Relaxed surfaces of PaPt6B2 (R-3m)

Miller indices refer to the conventional cell with roughly a = 5.5 Å, c = 15.6 Å. A slab's termination, or an adsorbate's site, needn't be the most stable one. Unless it was free, the lattice is the bulk crystal's, which may come from another functional.

A (0001) slab (4 B, 2 Pa and 12 Pt atoms), relaxed in RPBE:
18
Lattice="5.6185 0 0 -2.8093 4.8658 0 0 0 23.6361" pbc="T T F"
Pt -1.404 2.433 7.672
Pt 1.404 2.433 7.672
Pt 0 4.865 7.672
B 2.809 1.622 9.126
B 0 3.244 9.12
Pa 0 0 9.183
Pt -1.398 2.437 10.646
Pt 1.398 2.437 10.646
Pt 0 4.858 10.646
Pt 1.398 0.807 12.99
Pt 4.221 0.807 12.99
Pt 2.809 3.252 12.99
B 0 0 14.516
B 2.809 1.622 14.51
Pa 0 3.244 14.453
Pt 1.404 0.81 15.964
Pt 4.215 0.81 15.964
Pt 2.809 3.245 15.964

A (0001) slab with C added as an adsorbate (4 B, 1 C, 2 Pa and 12 Pt atoms), relaxed in RPBE with the first 9 atoms held:
19
Lattice="5.6185 0 0 -2.8093 4.8658 0 0 0 23.6361" pbc="T T F"
Pt -1.404 2.433 6.422
Pt 1.404 2.433 6.422
Pt 0 4.865 6.422
Pa 0 0 7.933
B 2.809 1.622 7.876
B 0 3.244 7.87
Pt -1.398 2.437 9.396
Pt 1.398 2.437 9.396
Pt 0 4.858 9.396
Pt 1.391 0.803 11.737
Pt 4.224 0.814 11.754
Pt 2.817 3.251 11.754
B 2.818 1.627 13.213
Pa 0.083 3.292 13.19
B 5.618 0 13.274
Pt 1.527 0.882 14.704
Pt 4.363 0.907 14.797
Pt 2.967 3.325 14.797
C -0.743 2.815 15.204

A (0001) slab with C added as an adsorbate (4 B, 1 C, 2 Pa and 12 Pt atoms), relaxed in RPBE with the first 9 atoms held:
19
Lattice="5.6185 0 0 -2.8093 4.8658 0 0 0 23.6361" pbc="T T F"
Pt -1.404 2.433 6.422
Pt 1.404 2.433 6.422
Pt 0 4.865 6.422
Pa 0 0 7.933
B 2.809 1.622 7.876
B 0 3.244 7.87
Pt -1.398 2.437 9.396
Pt 1.398 2.437 9.396
Pt 0 4.858 9.396
Pt -0.002 1.624 11.803
Pt 2.816 1.618 11.794
Pt 1.401 4.056 11.803
B 4.207 0.815 13.244
B 1.42 2.424 13.241
Pa -1.422 4.065 13.247
Pt 0.003 1.628 14.867
Pt 2.793 1.632 14.889
Pt 1.4 4.049 14.867
C 4.217 0.809 16.036

A (0001) slab with CH3 added as an adsorbate (4 B, 1 C, 3 H, 2 Pa and 12 Pt atoms), relaxed in RPBE with the first 9 atoms held:
22
Lattice="5.6185 0 0 -2.8093 4.8658 0 0 0 23.6361" pbc="T T F"
Pt -1.404 2.433 6.422
Pt 1.404 2.433 6.422
Pt 0 4.865 6.422
Pa 0 0 7.933
B 2.809 1.622 7.876
B 0 3.244 7.87
Pt -1.398 2.437 9.396
Pt 1.398 2.437 9.396
Pt 0 4.858 9.396
Pt 0.069 1.577 11.715
Pt 1.484 4.016 11.714
Pt 2.884 1.572 11.899
Pa -1.353 4.021 13.223
B 4.331 0.744 13.264
B 1.428 2.419 13.259
Pt 0.064 1.593 14.704
Pt 1.463 4.02 14.704
Pt 2.878 1.594 14.771
C 2.879 1.595 16.889
H 2.431 0.654 17.234
H 3.907 1.669 17.261
H 2.289 2.442 17.258

A (0001) slab (4 B, 2 Pa and 12 Pt atoms), relaxed in RPBE with the first 9 atoms held:
18
Lattice="5.6185 0 0 -2.8093 4.8658 0 0 0 23.6361" pbc="T T F"
Pt -1.404 2.433 6.422
Pt 1.404 2.433 6.422
Pt 0 4.865 6.422
Pa 0 0 7.933
B 2.809 1.622 7.876
B 0 3.244 7.87
Pt -1.398 2.437 9.396
Pt 1.398 2.437 9.396
Pt 0 4.858 9.396
Pt -0.013 1.63 11.792
Pt 2.8 1.628 11.8
Pt 1.391 4.062 11.792
B 4.209 0.814 13.327
B 1.417 2.426 13.329
Pa -1.42 4.064 13.295
Pt 0.006 1.621 14.777
Pt 2.817 1.618 14.796
Pt 1.409 4.051 14.777
